Relaxed structures: SrCoAl6

In SrCoAl6, every Al atom was replaced by Si or Zn. Each began in the structure of SrCoAl6, and the atoms and the lattice relaxed within its symmetry.

SrCoAl6 (P4/mmm), relaxed in PBEsol (our DFT code):
{"group": "P4/mmm", "cell": {"a": 4.176, "c": 8.547}, "sites": [["Al", "2h", 0.5, 0.5, 0.1499], ["Al", "4i", 0, 0.5, 0.3472], ["Co", "1b", 0, 0, 0.5], ["Sr", "1a", 0, 0, 0]]}

SrCoAl6 (P4/mmm), relaxed in LDA (VASP):
{"group": "P4/mmm", "cell": {"a": 4.142, "c": 8.482}, "sites": [["Al", "2h", 0.5, 0.5, 0.1497], ["Al", "4i", 0, 0.5, 0.3471], ["Co", "1b", 0, 0, 0.5], ["Sr", "1a", 0, 0, 0]]}

SrCoAl6 (P4/mmm), relaxed in vdW-DF2 (VASP):
{"group": "P4/mmm", "cell": {"a": 4.304, "c": 8.614}, "sites": [["Al", "2h", 0.5, 0.5, 0.1524], ["Al", "4i", 0, 0.5, 0.3454], ["Co", "1b", 0, 0, 0.5], ["Sr", "1a", 0, 0, 0]]}

SrCoAl6 (P4/mmm), relaxed in r2SCAN+rVV10 (our DFT code):
{"group": "P4/mmm", "cell": {"a": 4.199, "c": 8.527}, "sites": [["Al", "2h", 0.5, 0.5, 0.151], ["Al", "4i", 0, 0.5, 0.3473], ["Co", "1b", 0, 0, 0.5], ["Sr", "1a", 0, 0, 0]]}

SrCoAl6 (P4/mmm), relaxed in HSE06 (our DFT code):
{"group": "P4/mmm", "cell": {"a": 4.192, "c": 8.557}, "sites": [["Al", "2h", 0.5, 0.5, 0.1512], ["Al", "4i", 0, 0.5, 0.348], ["Co", "1b", 0, 0, 0.5], ["Sr", "1a", 0, 0, 0]]}

SrCoSi6 (P4/mmm), relaxed in PBEsol (our DFT code):
{"group": "P4/mmm", "cell": {"a": 4.21, "c": 7.248}, "sites": [["Co", "1b", 0, 0, 0.5], ["Si", "2h", 0.5, 0.5, 0.1659], ["Si", "4i", 0, 0.5, 0.3349], ["Sr", "1a", 0, 0, 0]]}

SrCoSi6 (P4/mmm), relaxed in LDA (VASP):
{"group": "P4/mmm", "cell": {"a": 4.192, "c": 7.206}, "sites": [["Co", "1b", 0, 0, 0.5], ["Si", "2h", 0.5, 0.5, 0.1657], ["Si", "4i", 0, 0.5, 0.3348], ["Sr", "1a", 0, 0, 0]]}

SrCoSi6 (P4/mmm), relaxed in vdW-DF2 (VASP):
{"group": "P4/mmm", "cell": {"a": 4.448, "c": 7.279}, "sites": [["Co", "1b", 0, 0, 0.5], ["Si", "2h", 0.5, 0.5, 0.1697], ["Si", "4i", 0, 0.5, 0.3319], ["Sr", "1a", 0, 0, 0]]}

SrCoSi6 (P4/mmm), relaxed in r2SCAN+rVV10 (our DFT code):
{"group": "P4/mmm", "cell": {"a": 4.229, "c": 7.237}, "sites": [["Co", "1b", 0, 0, 0.5], ["Si", "2h", 0.5, 0.5, 0.168], ["Si", "4i", 0, 0.5, 0.3351], ["Sr", "1a", 0, 0, 0]]}

SrCoSi6 (P4/mmm), relaxed in HSE06 (our DFT code):
{"group": "P4/mmm", "cell": {"a": 4.23, "c": 7.219}, "sites": [["Co", "1b", 0, 0, 0.5], ["Si", "2h", 0.5, 0.5, 0.1682], ["Si", "4i", 0, 0.5, 0.3345], ["Sr", "1a", 0, 0, 0]]}

SrCoZn6 (P4/mmm), spin-polarized, relaxed in PBEsol (our DFT code):
{"group": "P4/mmm", "cell": {"a": 4.179, "c": 7.98}, "sites": [["Co", "1b", 0, 0, 0.5], ["Sr", "1a", 0, 0, 0], ["Zn", "2h", 0.5, 0.5, 0.1582], ["Zn", "4i", 0, 0.5, 0.3416]]}

SrCoZn6 (P4/mmm), spin-polarized, relaxed in LDA (VASP) (doubtful):
{"group": "P4/mmm", "cell": {"a": 4.118, "c": 7.88}, "sites": [["Co", "1b", 0, 0, 0.5], ["Sr", "1a", 0, 0, 0], ["Zn", "2h", 0.5, 0.5, 0.1579], ["Zn", "4i", 0, 0.5, 0.3413]]}

SrCoZn6 (P4/mmm), spin-polarized, relaxed in vdW-DF2 (VASP):
{"group": "P4/mmm", "cell": {"a": 4.446, "c": 8.311}, "sites": [["Co", "1b", 0, 0, 0.5], ["Sr", "1a", 0, 0, 0], ["Zn", "2h", 0.5, 0.5, 0.1574], ["Zn", "4i", 0, 0.5, 0.3416]]}

SrCoZn6 (P4/mmm), spin-polarized, relaxed in r2SCAN+rVV10 (our DFT code):
{"group": "P4/mmm", "cell": {"a": 4.228, "c": 7.988}, "sites": [["Co", "1b", 0, 0, 0.5], ["Sr", "1a", 0, 0, 0], ["Zn", "2h", 0.5, 0.5, 0.1595], ["Zn", "4i", 0, 0.5, 0.3394]]}

SrCoZn6 (P4/mmm), spin-polarized, relaxed in HSE06 (our DFT code):
{"group": "P4/mmm", "cell": {"a": 4.33, "c": 8.246}, "sites": [["Co", "1b", 0, 0, 0.5], ["Sr", "1a", 0, 0, 0], ["Zn", "2h", 0.5, 0.5, 0.1566], ["Zn", "4i", 0, 0.5, 0.338]]}

SrCoSi6 (P4/mmm), held on the lattice of SrCoAl6, relaxed in r2SCAN (our DFT code):
{"group": "P4/mmm", "cell": {"a": 4.208, "c": 8.539}, "sites": [["Co", "1b", 0, 0, 0.5], ["Si", "2h", 0.5, 0.5, 0.2063], ["Si", "4i", 0, 0.5, 0.3577], ["Sr", "1a", 0, 0, 0]]}

SrCoSi6 (P4/mmm), held on the lattice of SrCoAl6, relaxed in PBEsol (our DFT code):
{"group": "P4/mmm", "cell": {"a": 4.176, "c": 8.547}, "sites": [["Co", "1b", 0, 0, 0.5], ["Si", "2h", 0.5, 0.5, 0.2003], ["Si", "4i", 0, 0.5, 0.3568], ["Sr", "1a", 0, 0, 0]]}

SrCoSi6 (P4/mmm), held on the lattice of SrCoAl6, relaxed in LDA (VASP):
{"group": "P4/mmm", "cell": {"a": 4.142, "c": 8.482}, "sites": [["Co", "1b", 0, 0, 0.5], ["Si", "2h", 0.5, 0.5, 0.1977], ["Si", "4i", 0, 0.5, 0.3561], ["Sr", "1a", 0, 0, 0]]}

SrCoSi6 (P4/mmm), held on the lattice of SrCoAl6, relaxed in vdW-DF2 (VASP):
{"group": "P4/mmm", "cell": {"a": 4.304, "c": 8.614}, "sites": [["Co", "1b", 0, 0, 0.5], ["Si", "2h", 0.5, 0.5, 0.2033], ["Si", "4i", 0, 0.5, 0.3555], ["Sr", "1a", 0, 0, 0]]}

SrCoSi6 (P4/mmm), held on the lattice of SrCoAl6, relaxed in r2SCAN+rVV10 (our DFT code):
{"group": "P4/mmm", "cell": {"a": 4.199, "c": 8.527}, "sites": [["Co", "1b", 0, 0, 0.5], ["Si", "2h", 0.5, 0.5, 0.2048], ["Si", "4i", 0, 0.5, 0.3573], ["Sr", "1a", 0, 0, 0]]}

SrCoSi6 (P4/mmm), held on the lattice of SrCoAl6, relaxed in HSE06 (our DFT code):
{"group": "P4/mmm", "cell": {"a": 4.192, "c": 8.557}, "sites": [["Co", "1b", 0, 0, 0.5], ["Si", "2h", 0.5, 0.5, 0.2061], ["Si", "4i", 0, 0.5, 0.3585], ["Sr", "1a", 0, 0, 0]]}
